Relaxed structures from a DFT study of these cases:
- an O vacancy near the interface of amorphous Al2O3 on amorphous In3GaZn2O8
- an O vacancy with 2 N in place of 2 O beside it near the interface of amorphous Al2O3 on amorphous In3GaZn2O8

They can include metastable forms and reference structures, such as a clean host or a free molecule. Learned potentials proposed many of the starting structures, and made any amorphous part.

A periodic cell (Al52Ga10In30O157Zn20), relaxed in r2SCAN:
269
Lattice="11 0 0 0 11 0 0 0 26.1985" pbc="T T T"
O 0.33 10.056 0.203
O 7.535 9.462 0.257
In 8.195 3.525 0.409
O 5.406 7.114 0.359
In 2.531 3.714 0.632
Zn 3.615 0.322 0.752
Zn 6.958 0.252 0.795
O 9.169 5.208 0.947
Ga 5.681 5.269 0.978
O 5.997 3.219 1.104
In 3.408 7.435 1.117
In 9.396 9.102 1.11
O 1.28 7.717 1.154
O 3.821 5.199 1.39
In 0.065 5.994 1.442
Zn 0.037 2.371 1.647
O 9.165 2.241 1.682
O 3.263 9.658 1.713
O 3.285 2.023 1.874
Zn 1.329 9.732 1.967
O 1.006 3.956 2.261
O 5.851 0.131 2.38
O 9.44 7.467 2.403
O 0.857 0.764 2.586
O 8.857 10.539 2.562
O 6.49 5.703 2.651
Zn 8.425 5.724 2.692
In 5.334 2.131 2.766
O 3.951 7.25 3.142
Zn 4.141 5.189 3.404
Ga 2.348 1.533 3.459
Zn 8.88 2.735 3.52
Ga 10.304 0.064 3.581
O 0.571 6.489 3.609
O 0.226 9.411 3.615
In 4.281 9.464 3.551
O 7.163 1.98 3.911
O 9.426 4.527 3.986
Ga 10.192 7.709 4.118
In 7.262 10.72 4.13
O 3.602 0.398 4.242
O 4.725 3.527 4.176
O 6.163 8.939 4.161
In 0.644 4.416 4.326
Zn 2.32 7.107 4.288
O 10.055 1.54 4.609
In 6.406 6.903 4.558
O 2.656 5.277 4.803
O 1.793 2.574 4.876
O 8.531 7.141 5.006
O 2.959 8.719 5.177
Zn 1.181 9.462 5.351
O 8.897 10.191 5.515
In 6.34 2.891 5.615
O 6.839 5.005 5.663
O 10.851 8.083 5.892
Zn 4.338 0.53 6.027
O 6.388 0.519 5.99
In 8.949 5.027 6.048
In 3.172 3.9 6.185
O 0.095 4.821 6.325
O 5.16 6.95 6.261
In 9.138 1.063 6.475
Zn 1.217 1.552 6.487
O 4.55 2.393 6.621
O 8.167 2.991 6.764
In 8.879 8.44 6.828
O 1.278 10.629 6.823
Zn 0.383 6.562 7.085
In 3.871 8.279 7.095
Zn 5.867 5.503 7.316
O 10.676 1.792 7.572
O 9.356 6.461 7.649
O 4.308 10.343 7.609
O 2.139 2.836 7.712
O 1.773 7.785 7.86
O 7.164 8.804 7.97
In 6.429 10.816 8.029
O 4.188 4.72 8.094
Ga 0.894 9.489 8.187
O 8.348 0.613 8.421
In 4.015 2.57 8.711
O 10.149 9.191 8.81
In 7.792 2.808 8.868
O 6.846 4.873 8.949
O 5.945 1.73 8.993
In 0.389 3.028 9.008
O 4.349 8.042 9.207
Zn 8.669 5.647 9.258
O 9.516 3.91 9.708
Zn 2.316 7.548 9.788
In 6.55 8.127 9.846
O 1.757 9.738 9.813
In 3.873 10.15 9.781
O 3.215 1.155 10.079
In 4.87 5.257 10.056
In 9.245 0.095 10.226
O 6.001 10.156 10.271
O 1.81 3.661 10.39
Ga 10.165 8.079 10.357
O 10.783 1.471 10.523
O 8.518 7.201 10.476
O 0.563 6.926 10.573
Zn 1.411 0.465 10.703
O 4.648 3.306 10.762
O 7.994 1.784 10.938
Zn 6.049 1.927 11.04
O 3.233 6.336 11.046
O 6.026 6.549 11.266
Ga 3.007 2.668 11.54
O 9.89 9.494 11.609
In 1.481 5.292 11.66
In 9.447 3.036 11.784
O 3.631 9.496 11.935
Zn 7.854 6.369 12.204
Zn 5.478 10.382 12.244
O 2.066 1.264 12.391
In 4.469 7.497 12.365
O 10.866 4.35 12.608
O 5.361 1.224 12.739
O 8.006 4.483 12.69
O 2.955 4.084 12.771
O 6.131 8.723 12.858
O 9.999 1.597 13.441
Ga 9.909 8.832 13.356
O 8.595 7.521 13.647
In 2.427 9.468 13.634
Ga 0.83 1.401 13.7
O 0.626 8.219 13.731
O 3.318 7.536 14.044
Al 0.084 4.245 14.333
Ga 6.052 1.409 14.396
Al 7.941 4.184 14.401
Zn 3.176 4.47 14.517
O 7.547 2.483 14.643
In 7.099 8.753 14.641
O 1.221 10.868 14.623
O 1.28 5.46 14.697
O 1.02 2.844 14.817
O 9.368 9.874 14.856
O 6.527 10.732 15.05
Al 0.857 7.112 15.096
O 9.54 4.543 15.195
In 9.153 1.078 15.307
O 7.21 5.524 15.378
O 3.135 9.455 15.708
O 3.978 5.77 15.854
O 10.281 7.281 15.903
Al 3.655 7.694 15.879
O 5.614 7.669 15.926
O 5.226 1.62 16.079
Al 8.818 6.262 16.064
Al 1.845 10.51 16.311
O 2.94 3.587 16.366
Al 5.682 5.825 16.372
O 1.967 7.115 16.438
Al 9.784 8.962 16.364
Al 1.231 2.645 16.635
O 8.11 8.18 16.621
O 10.41 2.123 16.741
Al 2.241 5.321 16.731
Al 6.244 0.267 16.836
O 2.067 1.13 16.914
O 8.091 0.317 16.969
Al 4.454 2.9 17.049
O 0.299 9.718 16.983
O 0.619 4.37 17.125
O 5.673 4.18 17.212
Al 9.81 3.745 17.317
Al 6.474 8.191 17.514
O 5.539 9.793 17.477
O 8.103 3.004 17.639
O 8.881 5.312 17.572
O 3.953 7.731 17.945
Al 7.251 4.507 18.042
O 6.557 6.356 17.956
O 2.588 10.229 18.235
Al 8.038 1.423 18.344
Al 4.099 9.396 18.403
O 2.537 5.35 18.492
O 6.352 1.015 18.65
O 4.035 2.133 18.551
Al 0.86 9.602 18.72
Al 2.487 1.118 18.779
O 1.38 2.597 18.79
Al 1.096 4.407 19.106
Al 2.793 6.981 19.065
O 10.14 3.53 19.163
O 1.37 8 19.274
O 6.794 8.461 19.258
O 10.158 9.099 19.284
O 0.756 0.247 19.538
O 9.266 0.962 19.502
Al 10.837 1.907 19.535
O 0.026 5.775 19.488
Al 7.187 6.754 19.7
O 7.486 4.713 19.823
Al 5.067 1.544 19.905
Al 9.411 5.049 19.946
Al 10.641 7.445 19.946
O 8.892 6.811 20.062
O 4.492 9.392 20.148
Al 9.42 10.349 20.256
O 3.342 0.81 20.446
Al 6.272 9.697 20.465
O 3.48 6.743 20.696
O 5.891 2.831 20.945
O 1.794 4.292 20.914
O 5.964 6.323 20.912
O 7.935 10.028 21.025
O 5.792 0.374 21.142
O 0.371 1.929 21.271
Al 6.158 4.578 21.284
Al 0.859 0.216 21.457
O 1.894 9.783 21.482
Al 3.62 10.301 21.459
O 9.812 4.639 21.632
Al 2.884 5.439 21.691
O 0.06 7.434 21.675
Al 4.873 7.449 21.78
O 10.308 10.455 21.755
Al 1.302 3.094 22.107
O 6.134 8.735 22.053
Al 6.543 1.649 22.228
O 4.322 4.537 22.25
Al 1.609 8.154 22.4
Al 0.048 5.761 22.542
O 3.515 8.449 22.606
O 8.169 2.306 22.675
Al 7.563 9.557 22.683
O 7.153 4.834 22.81
O 1.837 6.313 22.816
O 2.69 2.383 22.985
Al 8.802 4.119 22.992
O 3.995 10.953 23.173
O 0.979 0.397 23.393
O 0.596 4.059 23.353
Al 10.415 10.012 23.445
O 7.018 0.078 23.505
Al 4.107 3.298 23.474
O 8.96 8.898 23.513
O 5.547 2.277 23.631
O 5.04 6.711 23.563
Al 2.622 0.814 23.821
O 9.727 5.866 23.773
O 0.698 8.813 23.877
Al 6.454 5.81 24.127
Al 4.067 8.051 24.235
Al 8.561 1.552 24.258
Al 5.395 10.895 24.292
Al 9.178 7.363 24.444
O 9.82 0.341 24.579
O 9.324 3.342 24.612
O 7.452 7.136 24.794
O 5.328 9.188 24.819
Al 0.047 3.829 24.992
O 3.963 3.359 25.249
O 2.748 8.004 25.345
Al 0.528 0.585 25.372
O 6.408 4.632 25.447
O 2.35 0.535 25.497
O 7.427 1.8 25.613
Al 5.651 2.596 25.552
Al 0.95 8.392 25.638
O 5.159 0.788 25.806
O 10.199 7.758 25.808
Al 6.487 8.255 25.803
O 0.488 2.311 25.866
O 0.979 4.955 25.97

A periodic cell (Al52Ga10In30O157Zn20, charge +2), relaxed in HSE06:
269
Lattice="11 0 0 0 11 0 0 0 26.1985" pbc="T T T"
O 0.317 10.042 0.216
O 7.527 9.443 0.271
In 8.233 3.5 0.393
O 5.417 7.124 0.366
In 2.564 3.721 0.629
Zn 3.603 0.319 0.736
Zn 6.896 0.213 0.764
O 9.189 5.172 0.985
Ga 5.705 5.287 0.974
O 6.037 3.23 1.103
In 3.424 7.439 1.105
O 1.292 7.692 1.141
In 9.382 9.083 1.091
O 3.847 5.196 1.393
In 0.07 5.99 1.414
Zn 0.066 2.392 1.611
O 9.197 2.241 1.693
O 3.268 9.655 1.73
O 3.307 2.021 1.887
Zn 1.332 9.707 1.949
O 1.036 3.963 2.271
O 5.854 0.135 2.408
O 9.46 7.464 2.398
O 0.876 0.78 2.571
O 8.864 10.489 2.588
In 5.377 2.136 2.731
O 6.493 5.728 2.672
Zn 8.434 5.721 2.697
O 3.936 7.249 3.135
Zn 4.127 5.15 3.391
Ga 10.336 0.081 3.501
Ga 2.362 1.536 3.458
Zn 8.894 2.702 3.525
O 0.571 6.489 3.617
O 0.244 9.423 3.625
In 4.259 9.447 3.56
O 7.173 1.958 3.926
O 9.426 4.5 3.999
Ga 10.199 7.719 4.104
In 7.258 10.702 4.13
O 4.739 3.487 4.152
O 6.13 8.94 4.179
O 3.52 0.336 4.281
In 0.645 4.426 4.308
Zn 2.325 7.081 4.274
O 10.047 1.472 4.619
In 6.403 6.908 4.551
O 2.676 5.253 4.823
O 1.779 2.57 4.875
O 8.517 7.135 4.987
O 2.945 8.679 5.21
Zn 1.183 9.462 5.362
In 6.324 2.88 5.59
O 8.794 10.171 5.598
O 6.836 4.99 5.659
O 10.811 8.1 5.893
Zn 4.33 0.527 6.02
O 6.348 0.508 5.984
In 8.941 5.006 6.025
In 3.125 3.865 6.197
O 0.084 4.84 6.29
O 5.195 6.962 6.275
In 9.138 1.043 6.473
Zn 1.166 1.563 6.49
O 4.539 2.403 6.612
O 8.129 2.956 6.748
In 8.836 8.405 6.805
O 1.197 10.634 6.839
Zn 0.352 6.572 7.051
In 3.872 8.254 7.092
Zn 5.848 5.463 7.3
O 10.624 1.891 7.549
O 9.317 6.436 7.626
O 4.313 10.31 7.6
O 2.134 2.808 7.73
O 1.753 7.773 7.86
O 7.17 8.792 7.998
In 6.429 10.791 7.992
O 4.17 4.71 8.094
Ga 0.883 9.47 8.19
O 8.344 0.573 8.408
In 4.024 2.545 8.694
In 7.786 2.778 8.836
O 10.149 9.187 8.834
O 6.817 4.84 8.938
O 5.958 1.703 8.965
In 0.389 2.998 9.055
Zn 8.637 5.61 9.24
O 4.345 8.023 9.18
O 9.47 3.857 9.68
Zn 2.249 7.536 9.799
In 6.516 8.114 9.833
O 1.773 9.709 9.797
In 3.878 10.119 9.76
O 3.247 1.118 10.041
In 4.814 5.239 10.049
In 9.287 0.074 10.162
O 5.981 10.12 10.256
O 1.794 3.709 10.392
O 8.473 7.187 10.437
Ga 10.122 8.061 10.363
O 10.82 1.395 10.465
O 0.513 6.923 10.621
Zn 1.472 0.449 10.707
O 4.641 3.282 10.708
O 8.002 1.715 10.9
Zn 6.035 1.87 11.005
O 3.196 6.339 11.028
O 5.971 6.558 11.199
Ga 2.996 2.721 11.521
O 9.8 9.509 11.56
In 9.365 2.989 11.778
In 1.463 5.308 11.765
O 3.609 9.496 11.928
Zn 7.821 6.385 12.192
In 4.428 7.489 12.341
Zn 5.461 10.342 12.255
O 2.075 1.323 12.359
O 10.831 4.199 12.492
O 7.957 4.489 12.645
O 5.419 1.187 12.717
O 3.049 4.122 12.738
O 6.091 8.671 12.854
Ga 9.888 8.896 13.335
O 10.031 1.614 13.451
O 8.572 7.589 13.575
Ga 0.865 1.455 13.698
O 0.615 8.323 13.684
In 2.443 9.477 13.657
O 3.318 7.542 14.026
Al 0.038 4.255 14.222
O 1.181 5.576 14.194
Ga 6.083 1.393 14.382
Al 7.924 4.2 14.362
Zn 3.065 4.464 14.518
O 7.564 2.49 14.594
In 7.066 8.733 14.635
O 1.295 10.931 14.608
O 1.076 2.94 14.772
O 9.385 9.919 14.834
Al 0.845 7.102 14.963
O 6.521 10.709 15.032
O 9.532 4.605 15.09
In 9.17 1.108 15.303
O 7.211 5.545 15.33
O 3.095 9.415 15.716
O 10.279 7.293 15.797
O 3.993 5.762 15.859
Al 3.633 7.659 15.873
O 5.613 7.666 15.922
Al 8.841 6.249 16.004
O 5.251 1.619 16.052
O 1.932 6.979 16.315
Al 9.803 8.96 16.308
Al 1.849 10.528 16.315
O 2.971 3.598 16.37
Al 5.703 5.829 16.359
Al 1.247 2.686 16.608
O 8.124 8.194 16.576
O 10.433 2.184 16.673
Al 6.253 0.262 16.826
Al 2.343 5.304 16.841
O 8.09 0.36 16.934
O 2.058 1.159 16.9
Al 4.499 2.896 17.035
O 0.3 9.719 16.961
O 0.667 4.411 17.07
O 5.713 4.18 17.184
Al 9.847 3.763 17.338
O 8.905 5.317 17.512
Al 6.506 8.191 17.499
O 5.548 9.782 17.458
O 8.141 3.019 17.652
O 6.579 6.359 17.937
O 3.886 7.73 17.913
Al 7.283 4.524 18.026
O 2.588 10.251 18.203
Al 8.041 1.434 18.334
Al 4.092 9.396 18.366
O 4.054 2.139 18.528
O 6.361 1.012 18.636
O 2.561 5.359 18.571
Al 0.859 9.614 18.705
Al 2.497 1.139 18.761
O 1.39 2.619 18.782
Al 2.8 7.005 19.118
O 10.181 3.554 19.161
Al 1.105 4.414 19.156
O 6.796 8.454 19.244
O 1.376 8.017 19.269
O 10.17 9.11 19.281
O 0.769 0.257 19.528
O 9.287 0.973 19.473
Al 10.858 1.914 19.538
O 0.037 5.788 19.492
Al 7.198 6.752 19.698
O 7.509 4.73 19.808
Al 5.074 1.549 19.891
Al 10.65 7.461 19.949
Al 9.426 5.066 19.964
O 8.904 6.82 20.055
O 4.49 9.407 20.111
Al 9.428 10.363 20.241
O 3.354 0.831 20.42
Al 6.27 9.7 20.441
O 3.496 6.748 20.726
O 5.903 2.836 20.939
O 1.801 4.301 20.94
O 5.978 6.32 20.915
O 7.933 10.047 20.996
O 5.783 0.378 21.137
O 0.392 1.93 21.267
Al 6.175 4.58 21.288
Al 0.866 0.215 21.446
Al 3.643 10.329 21.43
O 1.918 9.802 21.49
O 9.825 4.64 21.637
Al 2.897 5.443 21.722
O 0.082 7.437 21.673
O 10.311 10.461 21.741
Al 4.892 7.447 21.796
O 6.14 8.747 22.03
Al 1.312 3.091 22.118
Al 6.548 1.655 22.218
O 4.329 4.535 22.278
Al 1.626 8.161 22.402
Al 0.063 5.765 22.543
O 3.524 8.447 22.607
O 8.17 2.313 22.678
Al 7.571 9.569 22.653
O 7.164 4.831 22.815
O 1.842 6.319 22.833
O 2.69 2.376 23.004
Al 8.817 4.124 23
O 4 10.957 23.161
O 0.968 0.396 23.394
O 0.604 4.059 23.355
Al 10.418 10.011 23.428
O 7.034 0.084 23.494
Al 4.114 3.282 23.483
O 8.959 8.9 23.492
O 5.549 2.254 23.637
O 5.058 6.727 23.575
Al 2.616 0.793 23.81
O 9.736 5.868 23.767
O 0.699 8.817 23.878
Al 6.465 5.811 24.126
Al 8.551 1.531 24.242
Al 4.073 8.069 24.231
Al 5.402 10.917 24.269
Al 9.187 7.369 24.422
O 9.816 0.328 24.574
O 9.337 3.338 24.618
O 7.466 7.136 24.791
O 5.336 9.206 24.811
Al 0.066 3.803 24.984
O 3.983 3.346 25.263
Al 0.524 0.564 25.353
O 2.762 8.017 25.353
O 2.346 0.499 25.485
Al 5.675 2.599 25.55
O 6.422 4.646 25.458
O 7.435 1.8 25.61
Al 0.952 8.39 25.63
O 5.175 0.782 25.814
O 10.2 7.753 25.801
Al 6.489 8.253 25.776
O 0.501 2.287 25.855
O 0.991 4.913 25.986

A periodic cell (Al52Ga10In30O157Zn20, charge +1, net moment 1 μB), relaxed in HSE06:
269
Lattice="11 0 0 0 11 0 0 0 26.1985" pbc="T T T"
O 7.534 9.469 0.247
O 0.328 10.059 0.205
In 8.236 3.527 0.407
O 5.523 7.181 0.595
In 2.582 3.757 0.656
Zn 6.922 0.228 0.802
Zn 3.596 0.343 0.772
O 9.241 5.173 1.024
Ga 5.739 5.305 1.041
O 5.998 3.201 1.139
In 3.462 7.471 1.093
O 1.312 7.709 1.135
In 9.379 9.092 1.08
O 3.869 5.226 1.414
In 0.102 6.009 1.423
Zn 0.059 2.427 1.613
O 9.189 2.263 1.714
O 3.269 9.675 1.746
O 3.303 2.042 1.918
Zn 1.332 9.708 1.948
O 1.05 3.987 2.278
O 5.857 0.139 2.434
O 9.466 7.493 2.408
O 0.868 0.801 2.563
O 8.861 10.502 2.579
Zn 8.465 5.737 2.719
In 5.361 2.138 2.776
O 6.526 5.676 2.751
O 3.918 7.27 3.151
Zn 4.125 5.179 3.411
Ga 10.334 0.095 3.489
Ga 2.348 1.54 3.47
Zn 8.885 2.718 3.544
O 0.575 6.511 3.625
O 0.255 9.446 3.636
In 4.261 9.447 3.58
O 7.169 1.97 3.952
O 9.444 4.506 4.024
Ga 10.206 7.744 4.115
In 7.256 10.704 4.147
O 4.731 3.514 4.187
O 6.137 8.936 4.189
O 3.513 0.344 4.293
In 0.651 4.445 4.32
Zn 2.325 7.107 4.299
O 10.049 1.479 4.616
In 6.417 6.912 4.579
O 2.672 5.274 4.835
O 1.775 2.583 4.881
O 8.534 7.145 5
O 2.954 8.697 5.245
Zn 1.192 9.485 5.382
In 6.324 2.895 5.614
O 8.804 10.174 5.597
O 6.848 5.008 5.686
O 10.825 8.117 5.903
Zn 4.324 0.519 6.04
O 6.337 0.492 5.987
In 8.955 5.012 6.045
In 3.14 3.874 6.19
O 0.1 4.859 6.304
O 5.201 6.991 6.306
In 9.154 1.051 6.471
Zn 1.177 1.58 6.506
O 4.535 2.401 6.612
O 8.139 2.961 6.741
In 8.848 8.415 6.821
O 1.207 10.652 6.867
Zn 0.37 6.591 7.061
In 3.892 8.287 7.143
Zn 5.858 5.489 7.318
O 10.628 1.93 7.542
O 9.341 6.45 7.636
O 4.3 10.328 7.634
O 2.139 2.831 7.732
O 1.777 7.783 7.882
O 7.189 8.775 8.027
In 6.43 10.777 7.999
O 4.177 4.725 8.088
Ga 0.933 9.488 8.226
O 8.35 0.572 8.38
In 4.019 2.557 8.693
In 7.784 2.782 8.83
O 10.188 9.204 8.848
O 5.955 1.721 8.919
O 6.837 4.821 8.922
In 0.395 3.023 9.063
Zn 8.632 5.621 9.234
O 4.353 8.077 9.26
O 9.468 3.865 9.669
Zn 2.282 7.525 9.816
O 1.82 9.704 9.842
In 6.548 8.196 9.923
In 3.942 10.159 9.874
O 3.234 1.14 10.05
In 4.836 5.207 10.05
In 9.278 0.067 10.137
O 6.049 10.227 10.21
O 10.811 1.392 10.435
O 1.806 3.732 10.396
O 8.505 7.209 10.421
Ga 10.158 8.068 10.368
O 0.542 6.934 10.649
Zn 1.455 0.448 10.694
O 4.642 3.264 10.7
Zn 6 1.692 10.932
O 7.99 1.692 10.861
O 3.215 6.316 11.049
O 5.999 6.521 11.149
Ga 2.994 2.703 11.511
O 9.819 9.524 11.554
In 9.341 2.959 11.742
In 1.471 5.308 11.824
O 3.717 9.578 12.027
Zn 7.845 6.383 12.125
O 2.034 1.31 12.348
In 4.457 7.513 12.279
O 10.848 4.078 12.454
O 7.954 4.5 12.584
O 5.363 1.283 12.71
O 6.216 8.588 12.669
O 2.996 4.056 12.787
Zn 5.521 10.384 12.775
Ga 9.896 8.937 13.321
O 9.96 1.532 13.409
O 8.664 7.538 13.535
Ga 0.801 1.445 13.662
O 0.616 8.38 13.718
In 2.445 9.489 13.655
O 1.06 5.651 14.032
O 3.388 7.571 13.995
Ga 5.729 2.182 14.246
Al 0.045 4.26 14.172
Al 7.931 4.27 14.299
Zn 3.63 4.215 14.483
O 7.516 2.588 14.601
In 7.085 8.512 14.55
O 1.293 10.946 14.6
O 6.364 10.452 14.682
O 0.991 2.906 14.764
O 9.372 9.916 14.841
Al 0.813 7.093 14.927
O 9.531 4.649 15.013
In 9.041 1.101 15.232
O 7.226 5.591 15.306
O 3.061 9.39 15.723
O 4.037 5.703 15.817
O 10.284 7.262 15.837
Al 3.637 7.627 15.828
O 5.615 7.635 15.912
O 5.202 1.551 15.972
Al 8.895 6.152 16.002
O 1.948 6.894 16.235
Al 6.123 0.05 16.294
O 2.989 3.515 16.331
Al 9.795 8.934 16.29
Al 1.815 10.517 16.292
Al 5.731 5.812 16.368
O 10.334 2.118 16.646
Al 1.18 2.637 16.553
O 8.126 8.204 16.571
Al 2.343 5.204 16.72
O 7.809 0.384 16.801
O 2.018 1.138 16.908
Al 4.506 2.836 17.021
O 0.636 4.333 17.044
O 0.277 9.719 16.951
O 5.711 4.144 17.189
Al 9.76 3.616 17.419
O 5.512 9.797 17.365
O 8.849 5.177 17.489
Al 6.526 8.211 17.47
O 8.023 2.89 17.838
O 6.575 6.365 17.944
O 3.863 7.731 17.852
Al 7.238 4.458 18.1
O 2.589 10.248 18.216
Al 4.089 9.39 18.327
Al 7.888 1.237 18.362
O 4.16 2.026 18.506
O 2.537 5.31 18.463
Al 0.827 9.623 18.688
Al 2.496 1.117 18.752
O 1.391 2.591 18.794
Al 2.704 6.973 18.955
O 6.432 0.608 19.15
Al 1.092 4.39 19.109
O 10.168 3.511 19.194
O 1.314 8 19.161
O 6.809 8.526 19.213
O 10.145 9.107 19.283
O 9.316 0.894 19.355
O 0.011 5.764 19.447
O 0.786 0.232 19.55
Al 10.86 1.872 19.554
Al 7.184 6.798 19.692
O 7.474 4.764 19.856
Al 10.643 7.449 19.913
Al 5.043 1.544 20.004
Al 9.406 5.058 19.974
O 8.898 6.822 20.021
O 4.511 9.37 20.119
Al 6.349 9.989 20.277
Al 9.46 10.368 20.264
O 3.307 0.883 20.437
O 3.41 6.796 20.556
O 1.812 4.331 20.908
O 5.9 6.398 20.866
O 5.893 2.844 20.979
O 7.943 10.226 21.045
O 0.424 1.924 21.276
Al 6.099 4.647 21.335
Al 4.804 7.777 21.298
O 5.544 0.373 21.381
Al 0.94 0.21 21.474
O 2.036 9.822 21.534
Al 3.761 10.467 21.493
O 9.811 4.653 21.641
O 0.118 7.44 21.624
Al 2.917 5.517 21.655
O 10.386 10.439 21.735
O 6.149 8.803 21.931
Al 1.343 3.119 22.101
O 4.33 4.584 22.214
Al 6.491 1.684 22.318
Al 1.661 8.172 22.389
Al 0.078 5.777 22.534
O 3.601 8.313 22.57
Al 7.519 9.601 22.64
O 8.145 2.315 22.702
O 7.147 4.871 22.834
O 1.858 6.329 22.805
O 2.728 2.437 23.022
Al 8.791 4.128 22.992
O 0.608 4.073 23.339
O 3.947 10.931 23.29
O 0.997 0.429 23.422
Al 10.41 10.013 23.428
O 6.986 0.098 23.542
Al 4.118 3.407 23.523
O 8.936 8.921 23.457
O 5.554 2.387 23.691
O 9.766 5.905 23.759
Al 2.623 0.874 23.88
O 0.7 8.818 23.855
O 4.963 6.462 24.051
Al 6.504 5.782 24.233
Al 4.098 7.926 24.205
Al 8.548 1.55 24.27
Al 5.379 10.82 24.338
Al 9.198 7.401 24.408
O 9.811 0.336 24.56
O 9.324 3.371 24.608
O 7.504 7.137 24.828
O 5.345 9.115 24.8
Al 0.059 3.834 24.974
O 3.992 3.391 25.305
O 2.775 8.056 25.341
Al 0.509 0.593 25.36
O 2.324 0.609 25.552
O 7.442 1.798 25.645
Al 5.666 2.582 25.592
O 6.569 4.641 25.585
Al 0.972 8.409 25.618
O 5.169 0.764 25.83
O 10.212 7.786 25.788
Al 6.5 8.227 25.811
O 0.429 2.312 25.853
O 1.008 4.925 25.981
